Relaxed structures from a DFT study of EtNH2 adsorbed on bare C54-TiSi2(001)

They can include metastable forms and reference structures, such as a clean host or a free molecule. Learned potentials proposed many of the starting structures, and made any amorphous part.

A slab (2 C, 7 H, 1 N, 64 Si and 32 Ti atoms), relaxed in r2SCAN+rVV10 with the first 48 atoms held:
106
Lattice="12.5473 0 0 -1.763 12.492 0 0 0 27" pbc="T T F"
Si 4.962 0.254 5
Ti 2.242 0.781 5
Si 12.07 1.307 5
Si 9.447 1.816 5
Ti 6.727 2.342 5
Si 4.008 2.869 5
Si 1.384 3.377 5
Ti 11.212 3.904 5
Si 8.493 4.43 5
Si 5.869 4.939 5
Ti 3.15 5.465 5
Si 0.43 5.992 5
Si 10.354 6.5 5
Ti 7.635 7.027 5
Si 4.915 7.553 5
Si 2.292 8.062 5
Ti -0.428 8.588 5
Si 9.4 9.115 5
Si 6.776 9.623 5
Ti 4.057 10.15 5
Si 1.337 10.676 5
Si -1.286 11.184 5
Ti 8.542 11.711 5
Si 5.822 12.238 5
Ti 0 0 7.127
Si 9.828 0.527 7.127
Si 7.204 1.035 7.127
Ti 4.485 1.562 7.127
Si 1.765 2.088 7.127
Si 11.689 2.596 7.127
Ti 8.97 3.123 7.127
Si 6.25 3.65 7.127
Si 3.627 4.158 7.127
Ti 0.907 4.684 7.127
Si 10.735 5.211 7.127
Si 8.112 5.719 7.127
Ti 5.392 6.246 7.127
Si 2.673 6.773 7.127
Si 0.049 7.281 7.127
Ti 9.877 7.808 7.127
Si 7.157 8.334 7.127
Si 4.534 8.842 7.127
Ti 1.815 9.369 7.127
Si -0.905 9.896 7.127
Si 9.019 10.404 7.127
Ti 6.299 10.931 7.127
Si 3.58 11.457 7.127
Si 0.956 11.965 7.127
Ti 2.701 3.122 9.249
Ti 11.663 6.244 9.247
Ti 8.092 9.37 9.247
Ti 4.513 12.491 9.248
Si 3.549 0.561 9.327
Si 0.917 1.069 9.255
Ti 10.758 1.562 9.348
Si 8.06 2.061 9.259
Si 5.431 2.543 9.294
Si -0.036 3.703 9.29
Si 9.877 4.196 9.261
Ti 7.181 4.686 9.347
Si 4.482 5.18 9.265
Si 1.853 5.665 9.285
Si 8.929 6.825 9.289
Si 6.302 7.318 9.262
Ti 3.603 7.808 9.341
Si 0.917 8.293 9.253
Si 10.822 8.79 9.289
Si 5.348 9.948 9.29
Si 2.72 10.452 9.282
Ti 0.023 10.93 9.345
Si 9.88 11.423 9.261
Si 7.245 11.912 9.286
Si 11.288 0.039 11.4
Ti 8.632 0.751 11.38
Ti 0.367 2.387 11.387
Si 10.236 3.092 11.395
Si 7.722 3.171 11.394
Ti 5.02 3.86 11.391
Ti 9.337 5.519 11.388
Si 6.649 6.208 11.395
Si 4.136 6.304 11.398
Ti 1.444 6.971 11.387
Ti 5.752 8.635 11.393
Si 3.048 9.285 11.39
Si 0.513 9.377 11.369
Ti 10.406 10.098 11.38
Si 5.009 11.309 11.447
Si -0.512 12.449 11.371
Si 5.884 1.208 11.454
Si 3.095 1.978 11.485
Si 2.264 4.333 11.452
Si -0.463 5.057 11.466
Si 11.258 7.413 11.479
Si 8.485 8.191 11.472
Si 7.66 10.549 11.469
Ti 2.207 11.748 11.511
N 2.176 11.808 13.749
H 3.928 0.313 13.961
H 3.106 11.487 14.008
H 1.209 10.055 14.32
H 0.183 11.478 14.26
C 1.164 11.115 14.578
C 1.372 11.327 16.067
H 1.322 12.388 16.323
H 2.344 10.944 16.386
H 0.602 10.806 16.638

A slab (2 C, 7 H, 1 N, 64 Si and 32 Ti atoms), relaxed in r2SCAN+rVV10 with the first 48 atoms held:
106
Lattice="12.5473 0 0 -1.763 12.492 0 0 0 27" pbc="T T F"
Si 4.962 0.254 5
Ti 2.242 0.781 5
Si 12.07 1.307 5
Si 9.447 1.816 5
Ti 6.727 2.342 5
Si 4.008 2.869 5
Si 1.384 3.377 5
Ti 11.212 3.904 5
Si 8.493 4.43 5
Si 5.869 4.939 5
Ti 3.15 5.465 5
Si 0.43 5.992 5
Si 10.354 6.5 5
Ti 7.635 7.027 5
Si 4.915 7.553 5
Si 2.292 8.062 5
Ti -0.428 8.588 5
Si 9.4 9.115 5
Si 6.776 9.623 5
Ti 4.057 10.15 5
Si 1.337 10.676 5
Si -1.286 11.184 5
Ti 8.542 11.711 5
Si 5.822 12.238 5
Ti 0 0 7.127
Si 9.828 0.527 7.127
Si 7.204 1.035 7.127
Ti 4.485 1.562 7.127
Si 1.765 2.088 7.127
Si 11.689 2.596 7.127
Ti 8.97 3.123 7.127
Si 6.25 3.65 7.127
Si 3.627 4.158 7.127
Ti 0.907 4.684 7.127
Si 10.735 5.211 7.127
Si 8.112 5.719 7.127
Ti 5.392 6.246 7.127
Si 2.673 6.773 7.127
Si 0.049 7.281 7.127
Ti 9.877 7.808 7.127
Si 7.157 8.334 7.127
Si 4.534 8.842 7.127
Ti 1.815 9.369 7.127
Si -0.905 9.896 7.127
Si 9.019 10.404 7.127
Ti 6.299 10.931 7.127
Si 3.58 11.457 7.127
Si 0.956 11.965 7.127
Ti 6.277 0 9.246
Ti 2.7 3.122 9.247
Ti 11.664 6.244 9.246
Ti 8.092 9.369 9.248
Si 3.549 0.56 9.328
Si 0.921 1.067 9.257
Ti 10.759 1.562 9.348
Si 8.061 2.061 9.258
Si 5.43 2.543 9.295
Si -0.035 3.701 9.29
Si 9.877 4.195 9.261
Ti 7.181 4.686 9.347
Si 4.482 5.181 9.266
Si 1.853 5.666 9.286
Si 8.93 6.825 9.29
Si 6.301 7.317 9.262
Ti 3.602 7.809 9.34
Si 0.914 8.3 9.261
Si 10.823 8.789 9.29
Si 5.348 9.947 9.288
Si 2.719 10.458 9.279
Ti 0.022 10.931 9.345
Si 9.88 11.422 9.259
Si 7.245 11.911 9.286
Si 11.277 0.035 11.395
Ti 8.63 0.749 11.378
Ti 0.367 2.385 11.388
Si 10.235 3.091 11.395
Si 7.717 3.168 11.394
Ti 5.02 3.859 11.391
Ti 9.336 5.518 11.388
Si 6.65 6.208 11.395
Si 4.136 6.303 11.4
Ti 1.444 6.974 11.388
Ti 5.752 8.634 11.391
Si 3.048 9.291 11.38
Si 0.512 9.388 11.39
Ti 10.407 10.099 11.384
Si 5 11.305 11.441
Si -0.523 12.441 11.373
Si 5.887 1.201 11.461
Si 3.094 1.976 11.478
Si 2.262 4.332 11.452
Si -0.463 5.057 11.467
Si 11.255 7.413 11.474
Si 8.485 8.19 11.473
Si 7.658 10.546 11.472
Ti 2.221 11.757 11.516
N 1.98 11.817 13.74
H 1.054 11.435 13.927
H 3.677 0.32 13.954
H 3.003 10.125 14.393
H 3.937 11.61 14.415
C 2.96 11.185 14.653
C 2.612 11.377 16.117
H 1.638 10.942 16.352
H 2.584 12.437 16.379
H 3.357 10.896 16.752

A slab (2 C, 7 H, 1 N, 64 Si and 32 Ti atoms), relaxed in r2SCAN+rVV10 with the first 48 atoms held:
106
Lattice="12.5473 0 0 -1.763 12.492 0 0 0 27" pbc="T T F"
Si 4.962 0.254 5
Ti 2.242 0.781 5
Si 12.07 1.307 5
Si 9.447 1.816 5
Ti 6.727 2.342 5
Si 4.008 2.869 5
Si 1.384 3.377 5
Ti 11.212 3.904 5
Si 8.493 4.43 5
Si 5.869 4.939 5
Ti 3.15 5.465 5
Si 0.43 5.992 5
Si 10.354 6.5 5
Ti 7.635 7.027 5
Si 4.915 7.553 5
Si 2.292 8.062 5
Ti -0.428 8.588 5
Si 9.4 9.115 5
Si 6.776 9.623 5
Ti 4.057 10.15 5
Si 1.337 10.676 5
Si -1.286 11.184 5
Ti 8.542 11.711 5
Si 5.822 12.238 5
Ti 0 0 7.127
Si 9.828 0.527 7.127
Si 7.204 1.035 7.127
Ti 4.485 1.562 7.127
Si 1.765 2.088 7.127
Si 11.689 2.596 7.127
Ti 8.97 3.123 7.127
Si 6.25 3.65 7.127
Si 3.627 4.158 7.127
Ti 0.907 4.684 7.127
Si 10.735 5.211 7.127
Si 8.112 5.719 7.127
Ti 5.392 6.246 7.127
Si 2.673 6.773 7.127
Si 0.049 7.281 7.127
Ti 9.877 7.808 7.127
Si 7.157 8.334 7.127
Si 4.534 8.842 7.127
Ti 1.815 9.369 7.127
Si -0.905 9.896 7.127
Si 9.019 10.404 7.127
Ti 6.299 10.931 7.127
Si 3.58 11.457 7.127
Si 0.956 11.965 7.127
Ti 2.699 3.124 9.248
Ti -0.878 6.246 9.248
Ti 8.091 9.367 9.245
Ti 4.507 12.49 9.246
Si 3.537 0.579 9.288
Si 0.908 1.073 9.262
Ti 10.757 1.563 9.337
Si 8.069 2.05 9.257
Si 5.429 2.542 9.289
Si -0.046 3.703 9.291
Si 9.874 4.212 9.284
Ti 7.176 4.684 9.345
Si 4.487 5.177 9.259
Si 1.854 5.665 9.287
Si 8.94 6.805 9.321
Si 6.313 7.311 9.261
Ti 3.603 7.809 9.348
Si 0.904 8.307 9.258
Si 10.822 8.788 9.293
Si 5.357 9.946 9.29
Si 2.721 10.441 9.26
Ti 0.024 10.932 9.349
Si 9.872 11.429 9.264
Si 7.245 11.911 9.29
Si 11.281 0.059 11.398
Ti 8.592 0.724 11.391
Ti 0.359 2.391 11.394
Si 10.2 3.032 11.382
Si 7.659 3.133 11.379
Ti 5.017 3.856 11.384
Si 6.64 6.196 11.385
Si 4.127 6.285 11.395
Ti 1.474 6.996 11.379
Ti 5.764 8.635 11.387
Si 3.083 9.339 11.395
Si 0.565 9.415 11.395
Ti 10.415 10.109 11.388
Ti 2.175 11.762 11.386
Si -0.513 12.454 11.395
Si 5.852 1.166 11.474
Si 3.098 1.942 11.471
Si 2.269 4.298 11.472
Si -0.391 5.068 11.451
Ti 9.366 5.512 11.519
Si 11.266 7.451 11.458
Si 8.505 8.202 11.463
Si 7.67 10.562 11.461
Si 4.92 11.305 11.468
N 9.26 5.353 13.752
H 8.572 4.627 13.944
H 10.164 4.944 13.983
H 8.038 6.924 14.363
H 9.756 7.267 14.398
C 9.009 6.51 14.641
C 9.052 6.143 16.112
H 8.298 5.39 16.353
H 10.031 5.747 16.391
H 8.858 7.021 16.73

A slab (2 C, 7 H, 1 N, 64 Si and 32 Ti atoms), relaxed in r2SCAN+rVV10 with the first 48 atoms held:
106
Lattice="12.5473 0 0 -1.763 12.492 0 0 0 27" pbc="T T F"
Si 4.962 0.254 5
Ti 2.242 0.781 5
Si 12.07 1.307 5
Si 9.447 1.816 5
Ti 6.727 2.342 5
Si 4.008 2.869 5
Si 1.384 3.377 5
Ti 11.212 3.904 5
Si 8.493 4.43 5
Si 5.869 4.939 5
Ti 3.15 5.465 5
Si 0.43 5.992 5
Si 10.354 6.5 5
Ti 7.635 7.027 5
Si 4.915 7.553 5
Si 2.292 8.062 5
Ti -0.428 8.588 5
Si 9.4 9.115 5
Si 6.776 9.623 5
Ti 4.057 10.15 5
Si 1.337 10.676 5
Si -1.286 11.184 5
Ti 8.542 11.711 5
Si 5.822 12.238 5
Ti 0 0 7.127
Si 9.828 0.527 7.127
Si 7.204 1.035 7.127
Ti 4.485 1.562 7.127
Si 1.765 2.088 7.127
Si 11.689 2.596 7.127
Ti 8.97 3.123 7.127
Si 6.25 3.65 7.127
Si 3.627 4.158 7.127
Ti 0.907 4.684 7.127
Si 10.735 5.211 7.127
Si 8.112 5.719 7.127
Ti 5.392 6.246 7.127
Si 2.673 6.773 7.127
Si 0.049 7.281 7.127
Ti 9.877 7.808 7.127
Si 7.157 8.334 7.127
Si 4.534 8.842 7.127
Ti 1.815 9.369 7.127
Si -0.905 9.896 7.127
Si 9.019 10.404 7.127
Ti 6.299 10.931 7.127
Si 3.58 11.457 7.127
Si 0.956 11.965 7.127
Ti 6.277 0.001 9.247
Ti 2.699 3.122 9.248
Ti -0.877 6.245 9.247
Ti 8.086 9.368 9.247
Si 3.533 0.58 9.29
Si 0.902 1.089 9.28
Ti 10.754 1.561 9.343
Si 8.065 2.053 9.261
Si 5.432 2.543 9.287
Si -0.028 3.682 9.333
Si 9.889 4.189 9.257
Ti 7.182 4.685 9.348
Si 4.483 5.184 9.259
Si 1.853 5.666 9.293
Si 8.935 6.825 9.29
Si 6.299 7.319 9.261
Ti 3.604 7.809 9.348
Si 0.906 8.303 9.265
Si 10.822 8.79 9.283
Si 5.352 9.948 9.29
Si 2.724 10.441 9.261
Ti 0.026 10.931 9.339
Si 9.884 11.422 9.257
Si 7.244 11.913 9.289
Si 11.249 0.019 11.379
Ti 8.592 0.729 11.382
Si 10.225 3.076 11.374
Si 7.713 3.163 11.398
Ti 5.056 3.874 11.38
Ti 9.337 5.509 11.388
Si 6.66 6.216 11.395
Si 4.146 6.294 11.395
Ti 1.443 6.981 11.39
Si 11.231 7.463 11.448
Ti 5.76 8.643 11.388
Si 3.071 9.332 11.395
Si 0.558 9.424 11.4
Ti 10.413 10.096 11.383
Ti 2.174 11.758 11.393
Si -0.528 12.413 11.377
Si 5.845 1.179 11.468
Si 3.194 1.944 11.45
Ti 0.394 2.375 11.526
Si 2.308 4.331 11.453
Si -0.488 5.112 11.483
Si 8.504 8.18 11.466
Si 7.683 10.538 11.477
Si 4.907 11.314 11.472
N 0.34 2.553 13.769
H 0.214 3.561 13.84
H 1.293 2.378 14.08
H 10.982 1.769 14.15
H -1.667 12.369 14.214
C 11.934 1.863 14.679
C 12.458 0.504 15.088
H 0.844 0.595 15.65
H 11.761 2.48 15.566
H 9.968 12.488 15.724

A slab (2 C, 7 H, 1 N, 64 Si and 32 Ti atoms), relaxed in rev-vdW-DF2 with the first 48 atoms held:
106
Lattice="12.6175 0 0 -1.7729 12.5619 0 0 0 27.1512" pbc="T T F"
Si 4.99 0.255 5.028
Ti 2.255 0.785 5.028
Si 12.138 1.314 5.028
Si 9.5 1.826 5.028
Ti 6.765 2.355 5.028
Si 4.03 2.885 5.028
Si 1.392 3.396 5.028
Ti 11.275 3.926 5.028
Si 8.541 4.455 5.028
Si 5.902 4.967 5.028
Ti 3.168 5.496 5.028
Si 0.432 6.026 5.028
Si 10.412 6.536 5.028
Ti 7.678 7.066 5.028
Si 4.942 7.595 5.028
Si 2.305 8.107 5.028
Ti -0.43 8.636 5.028
Si 9.453 9.166 5.028
Si 6.814 9.677 5.028
Ti 4.08 10.207 5.028
Si 1.344 10.736 5.028
Si -1.293 11.247 5.028
Ti 8.59 11.777 5.028
Si 5.855 12.306 5.028
Ti 0 0 7.167
Si 9.883 0.53 7.167
Si 7.244 1.041 7.167
Ti 4.51 1.571 7.167
Si 1.775 2.1 7.167
Si 11.755 2.611 7.167
Ti 9.02 3.141 7.167
Si 6.285 3.67 7.167
Si 3.647 4.181 7.167
Ti 0.912 4.71 7.167
Si 10.795 5.24 7.167
Si 8.157 5.751 7.167
Ti 5.422 6.281 7.167
Si 2.688 6.811 7.167
Si 0.049 7.322 7.167
Ti 9.932 7.852 7.167
Si 7.197 8.381 7.167
Si 4.559 8.892 7.167
Ti 1.825 9.421 7.167
Si -0.91 9.951 7.167
Si 9.069 10.462 7.167
Ti 6.334 10.992 7.167
Si 3.6 11.521 7.167
Si 0.961 12.032 7.167
Si 0.916 1.07 9.308
Si 8.109 2.079 9.311
Si 5.452 2.563 9.341
Ti 2.714 3.141 9.3
Si -0.03 3.72 9.339
Si 9.928 4.213 9.313
Si 4.51 5.217 9.318
Si 1.856 5.701 9.334
Ti 11.729 6.28 9.3
Si 8.986 6.859 9.339
Si 6.333 7.352 9.315
Si 0.925 8.348 9.307
Si 10.874 8.841 9.338
Ti 8.138 9.422 9.299
Si 5.384 9.999 9.339
Si 2.732 10.506 9.336
Si 9.938 11.495 9.313
Si 7.28 11.981 9.335
Ti 4.539 12.56 9.301
Si 3.576 0.563 9.377
Ti 10.818 1.571 9.393
Ti 7.221 4.712 9.392
Ti 3.623 7.853 9.385
Ti 0.023 10.993 9.389
Ti 8.667 0.758 11.432
Ti 0.376 2.395 11.442
Ti 5.038 3.889 11.445
Ti 9.395 5.541 11.443
Ti 1.442 7.018 11.44
Ti 5.796 8.676 11.448
Si 0.513 9.453 11.437
Ti 10.457 10.165 11.433
Si -0.505 12.504 11.437
Si 11.344 0.061 11.464
Si 5.891 1.233 11.506
Si 10.3 3.09 11.461
Si 7.756 3.206 11.461
Si 2.263 4.368 11.517
Si -0.454 5.077 11.529
Si 6.691 6.22 11.461
Si 4.149 6.361 11.465
Si 11.296 7.468 11.538
Si 8.554 8.228 11.535
Si 3.077 9.322 11.458
Si 7.696 10.616 11.532
Si 5.047 11.355 11.508
Si 3.12 1.99 11.551
Ti 2.227 11.811 11.561
N 2.207 11.905 13.805
H 4.005 0.354 13.999
H 3.134 11.552 14.075
H 0.19 11.659 14.307
H 1.169 10.189 14.406
C 1.162 11.264 14.644
C 1.361 11.501 16.134
H 3.109 0.013 16.372
H 2.326 11.096 16.476
H 0.565 11.008 16.711

A slab (2 C, 7 H, 1 N, 64 Si and 32 Ti atoms), relaxed in vdW-DF2 with the first 48 atoms held:
106
Lattice="12.8861 0 0 -1.8106 12.8293 0 0 0 27.729" pbc="T T F"
Si 5.096 0.261 5.135
Ti 2.303 0.802 5.135
Si 12.396 1.342 5.135
Si 9.702 1.865 5.135
Ti 6.909 2.405 5.135
Si 4.116 2.946 5.135
Si 1.421 3.468 5.135
Ti 11.515 4.009 5.135
Si 8.722 4.55 5.135
Si 6.028 5.072 5.135
Ti 3.235 5.613 5.135
Si 0.442 6.154 5.135
Si 10.634 6.676 5.135
Ti 7.841 7.217 5.135
Si 5.048 7.757 5.135
Si 2.354 8.28 5.135
Ti -0.44 8.82 5.135
Si 9.654 9.361 5.135
Si 6.959 9.883 5.135
Ti 4.166 10.424 5.135
Si 1.373 10.964 5.135
Si -1.321 11.486 5.135
Ti 8.773 12.027 5.135
Si 5.979 12.568 5.135
Ti 0 0 7.319
Si 10.093 0.541 7.319
Si 7.399 1.063 7.319
Ti 4.606 1.604 7.319
Si 1.813 2.144 7.319
Si 12.005 2.666 7.319
Ti 9.212 3.207 7.319
Si 6.419 3.749 7.319
Si 3.725 4.27 7.319
Ti 0.931 4.811 7.319
Si 11.025 5.352 7.319
Si 8.331 5.873 7.319
Ti 5.538 6.415 7.319
Si 2.745 6.956 7.319
Si 0.05 7.478 7.319
Ti 10.144 8.019 7.319
Si 7.35 8.559 7.319
Si 4.656 9.081 7.319
Ti 1.864 9.622 7.319
Si -0.929 10.163 7.319
Si 9.262 10.685 7.319
Ti 6.469 11.226 7.319
Si 3.677 11.766 7.319
Si 0.982 12.288 7.319
Si 8.361 2.064 9.428
Si 0.977 1.036 9.493
Si 5.455 2.717 9.464
Ti 2.776 3.207 9.535
Si -0.065 3.791 9.534
Si 10.202 4.223 9.523
Ti 7.413 4.79 9.529
Si 4.645 5.397 9.538
Si 1.918 5.799 9.49
Si 9.328 6.909 9.48
Si 6.39 7.512 9.454
Si 1.046 8.528 9.468
Si 10.95 9.106 9.486
Si 5.475 10.234 9.479
Ti 0.013 11.206 9.521
Si 10.097 11.838 9.498
Si 7.444 12.192 9.481
Ti 6.434 0.022 9.568
Si 3.699 0.54 9.571
Ti 11.024 1.626 9.576
Ti -0.884 6.443 9.606
Ti 3.704 8.03 9.573
Ti 8.299 9.587 9.569
Si 2.757 10.712 9.577
Si 7.706 6.923 11.411
Si -0.381 8.991 11.352
Si 7.164 2.776 11.455
Ti 8.786 0.685 11.589
Ti 0.491 2.388 11.598
Ti 4.937 3.978 11.616
Ti 9.906 5.657 11.634
Ti 1.506 7.166 11.606
Ti 5.907 8.837 11.601
Ti 10.463 10.489 11.595
Si -0.48 12.669 11.608
Si 11.738 0.221 11.704
Si 2.304 4.718 11.744
Si 4.476 6.553 11.719
Si 2.874 9.49 11.703
Si 7.579 10.997 11.717
Si 5.073 11.286 11.694
Si 9.738 3.098 11.757
Si -0.198 4.903 11.794
Ti 2.306 12.081 11.776
Si 2.975 2.475 12.185
Si 6.262 0.661 12.373
Si 8.47 8.972 12.534
Si -0.952 6.972 12.617
N 1.924 12.014 14.062
H 3.556 0.155 14.336
H -0.082 11.428 14.306
H 1.082 10.107 14.353
H 2.839 11.789 14.457
C 0.889 11.123 14.702
C 0.897 11.19 16.234
H 0.13 10.529 16.643
H 1.863 10.874 16.637
H 0.692 12.205 16.586

A slab (2 C, 7 H, 1 N, 64 Si and 32 Ti atoms), relaxed in optB88-vdW with the first 48 atoms held:
106
Lattice="12.6778 0 0 -1.7814 12.6219 0 0 0 27.2808" pbc="T T F"
Si 5.014 0.257 5.052
Ti 2.265 0.789 5.052
Si 12.195 1.321 5.052
Si 9.545 1.835 5.052
Ti 6.797 2.366 5.052
Si 4.05 2.899 5.052
Si 1.398 3.412 5.052
Ti 11.329 3.945 5.052
Si 8.581 4.476 5.052
Si 5.93 4.99 5.052
Ti 3.183 5.522 5.052
Si 0.434 6.054 5.052
Si 10.462 6.568 5.052
Ti 7.714 7.1 5.052
Si 4.966 7.632 5.052
Si 2.316 8.146 5.052
Ti -0.433 8.677 5.052
Si 9.498 9.21 5.052
Si 6.847 9.723 5.052
Ti 4.099 10.256 5.052
Si 1.351 10.787 5.052
Si -1.299 11.3 5.052
Ti 8.631 11.833 5.052
Si 5.883 12.365 5.052
Ti 0 0 7.201
Si 9.93 0.532 7.201
Si 7.279 1.046 7.201
Ti 4.532 1.578 7.201
Si 1.783 2.11 7.201
Si 11.811 2.623 7.201
Ti 9.063 3.156 7.201
Si 6.315 3.688 7.201
Si 3.665 4.201 7.201
Ti 0.916 4.733 7.201
Si 10.847 5.265 7.201
Si 8.196 5.779 7.201
Ti 5.448 6.311 7.201
Si 2.701 6.843 7.201
Si 0.049 7.357 7.201
Ti 9.98 7.889 7.201
Si 7.231 8.421 7.201
Si 4.581 8.934 7.201
Ti 1.834 9.466 7.201
Si -0.914 9.999 7.201
Si 9.113 10.512 7.201
Ti 6.364 11.045 7.201
Si 3.617 11.576 7.201
Si 0.966 12.089 7.201
Si 0.96 1.019 9.335
Si 8.167 2.066 9.35
Ti 2.748 3.143 9.318
Si -0.021 3.71 9.344
Si 6.37 7.367 9.332
Si 1.02 8.363 9.339
Si 10.8 8.98 9.326
Ti 8.164 9.467 9.341
Si 9.963 11.604 9.337
Si 7.297 12.027 9.349
Ti 4.559 12.618 9.345
Si 3.613 0.549 9.411
Ti 10.869 1.592 9.402
Si 5.495 2.576 9.37
Si 10 4.222 9.378
Ti 7.278 4.712 9.439
Si 4.547 5.243 9.353
Si 1.878 5.699 9.378
Si 9.051 6.909 9.44
Ti 3.641 7.881 9.434
Si 5.394 10.044 9.351
Si 2.728 10.555 9.411
Ti 0.036 11.035 9.403
Ti -0.889 6.325 9.475
Si -0.375 8.845 11.234
Ti 8.725 0.684 11.44
Ti 0.484 2.335 11.438
Ti 5.718 8.665 11.427
Si 11.473 0.209 11.482
Si 5.907 1.297 11.545
Si 7.792 3.115 11.526
Si 10.374 3.06 11.53
Ti 5.089 3.913 11.465
Ti 9.392 5.518 11.501
Si 6.755 6.295 11.487
Si 4.22 6.371 11.504
Ti 1.471 7.012 11.506
Si 2.834 9.337 11.502
Ti 10.242 10.306 11.467
Si 5.056 11.28 11.498
Si -0.473 12.459 11.455
Si 3.179 1.977 11.553
Si 2.385 4.369 11.568
Si -0.136 4.802 11.558
Si 7.521 10.563 11.597
Ti 2.364 11.944 11.631
Si 8.488 8.279 11.682
Si 11.534 6.791 12.258
N 2.194 11.876 13.861
H 1.088 10.111 14.076
H 3.968 0.226 14.186
H 3.099 11.49 14.151
H 0.154 11.6 14.239
C 1.096 11.113 14.522
C 1.245 11.042 16.035
H 2.18 10.541 16.317
H 0.415 10.473 16.472
H 1.242 12.044 16.484

The free adsorbate (2 C, 7 H and 1 N atoms), relaxed in optB88-vdW:
10
pbc="F F F"
C -1.151 0.03 -0.088
C 0.266 -0.461 0.176
N 1.204 0.671 0.168
H -1.223 0.497 -1.079
H -1.867 -0.799 -0.057
H -1.444 0.777 0.658
H 0.316 -0.923 1.171
H 0.521 -1.25 -0.555
H 1.223 1.104 -0.756
H 2.154 0.354 0.36

A slab (64 Si and 32 Ti atoms), relaxed in vdW-DF2 with the first 48 atoms held:
96
Lattice="12.8861 0 0 -1.8106 12.8293 0 0 0 27.729" pbc="T T F"
Si 5.096 0.261 5.135
Ti 2.303 0.802 5.135
Si 12.396 1.342 5.135
Si 9.702 1.865 5.135
Ti 6.909 2.405 5.135
Si 4.116 2.946 5.135
Si 1.421 3.468 5.135
Ti 11.515 4.009 5.135
Si 8.722 4.55 5.135
Si 6.028 5.072 5.135
Ti 3.235 5.613 5.135
Si 0.442 6.154 5.135
Si 10.634 6.676 5.135
Ti 7.841 7.217 5.135
Si 5.048 7.757 5.135
Si 2.354 8.28 5.135
Ti -0.44 8.82 5.135
Si 9.654 9.361 5.135
Si 6.959 9.883 5.135
Ti 4.166 10.424 5.135
Si 1.373 10.964 5.135
Si -1.321 11.486 5.135
Ti 8.773 12.027 5.135
Si 5.979 12.568 5.135
Ti 0 0 7.319
Si 10.093 0.541 7.319
Si 7.399 1.063 7.319
Ti 4.606 1.604 7.319
Si 1.813 2.144 7.319
Si 12.005 2.666 7.319
Ti 9.212 3.207 7.319
Si 6.419 3.749 7.319
Si 3.725 4.27 7.319
Ti 0.931 4.811 7.319
Si 11.025 5.352 7.319
Si 8.331 5.873 7.319
Ti 5.538 6.415 7.319
Si 2.745 6.956 7.319
Si 0.05 7.478 7.319
Ti 10.144 8.019 7.319
Si 7.35 8.559 7.319
Si 4.656 9.081 7.319
Ti 1.864 9.622 7.319
Si -0.929 10.163 7.319
Si 9.262 10.685 7.319
Ti 6.469 11.226 7.319
Si 3.677 11.766 7.319
Si 0.982 12.288 7.319
Si 8.364 2.058 9.437
Si 3.688 0.548 9.477
Si 0.959 1.022 9.524
Si 5.456 2.72 9.458
Ti 2.776 3.206 9.545
Si -0.064 3.792 9.536
Si 10.202 4.218 9.525
Ti 7.415 4.788 9.53
Si 4.645 5.398 9.539
Si 1.912 5.8 9.492
Si 9.323 6.906 9.48
Si 6.38 7.513 9.454
Si 1.033 8.531 9.467
Si 10.949 9.104 9.49
Si 5.478 10.233 9.482
Ti 0.015 11.208 9.521
Si 10.088 11.829 9.5
Si 7.446 12.191 9.489
Ti 6.426 0.028 9.577
Ti 11.026 1.619 9.582
Ti -0.886 6.444 9.604
Ti 3.692 8.04 9.585
Ti 8.296 9.583 9.567
Si 2.757 10.694 9.564
Si 7.689 6.907 11.406
Si -0.373 9.01 11.363
Si 7.149 2.742 11.463
Ti 8.781 0.667 11.608
Ti 0.491 2.395 11.605
Ti 4.935 3.962 11.611
Ti 9.904 5.654 11.634
Ti 1.519 7.186 11.605
Ti 5.884 8.826 11.606
Ti 10.449 10.478 11.603
Ti 2.308 12.179 11.624
Si 11.782 0.211 11.71
Si 4.442 6.536 11.721
Si 7.558 10.976 11.718
Si 5.029 11.265 11.693
Si -0.454 12.64 11.672
Si 9.728 3.085 11.759
Si 2.322 4.74 11.752
Si -0.188 4.916 11.793
Si 2.818 9.588 11.759
Si 2.959 2.498 12.216
Si 6.248 0.638 12.443
Si 8.452 8.949 12.531
Si -0.958 6.981 12.598
